Relaxed surfaces of NdThSb2 (I41/amd)

Miller indices refer to the conventional cell with roughly a = 6.4 Å, c = 12.8 Å. A slab's termination, or an adsorbate's site, needn't be the most stable one. Unless it was free, the lattice is the bulk crystal's, which may come from another functional.

A (001) slab (4 Nd, 8 Sb and 4 Th atoms), relaxed in r2SCAN+rVV10:
16
Lattice="6.3547 0 0 0 6.3547 0 0 0 25.182" pbc="T T F"
Sb 3.177 1.589 7.697
Sb 0 4.766 7.668
Nd 0 1.589 7.998
Th 3.177 4.766 7.993
Th 3.177 1.589 10.967
Nd 0 4.766 10.977
Sb 0 1.589 11.055
Sb 3.177 4.766 11.051
Sb 3.177 1.589 14.127
Sb 0 4.766 14.131
Th 0 1.589 14.215
Nd 3.177 4.766 14.205
Nd 3.177 1.589 17.184
Th 0 4.766 17.189
Sb 0 1.589 17.485
Sb 3.177 4.766 17.514

A (100) slab (8 Nd, 16 Sb and 8 Th atoms), relaxed in r2SCAN+rVV10:
32
Lattice="6.3547 0 0 0 12.7262 0 0 0 25.152" pbc="T T F"
Sb 1.589 1.616 7.691
Sb 4.766 4.796 7.661
Sb 1.589 7.931 7.661
Sb 4.766 11.11 7.691
Nd 4.766 1.579 7.961
Th 1.589 4.76 8
Th 4.766 7.967 8
Nd 1.589 11.147 7.961
Th 1.589 1.591 10.959
Sb 4.766 1.588 11.024
Sb 1.589 4.769 11.043
Nd 4.766 4.775 10.967
Nd 1.589 7.951 10.967
Sb 4.766 7.958 11.043
Sb 1.589 11.138 11.024
Th 4.766 11.135 10.959
Sb 1.589 1.594 14.109
Sb 4.766 4.775 14.128
Sb 1.589 7.951 14.128
Sb 4.766 11.132 14.109
Nd 4.766 1.588 14.185
Th 1.589 4.772 14.193
Th 4.766 7.954 14.193
Nd 1.589 11.138 14.185
Th 1.589 1.603 17.152
Nd 4.766 4.784 17.191
Nd 1.589 7.942 17.191
Th 4.766 11.123 17.152
Sb 4.766 1.567 17.491
Sb 1.589 4.747 17.461
Sb 4.766 7.979 17.461
Sb 1.589 11.159 17.491
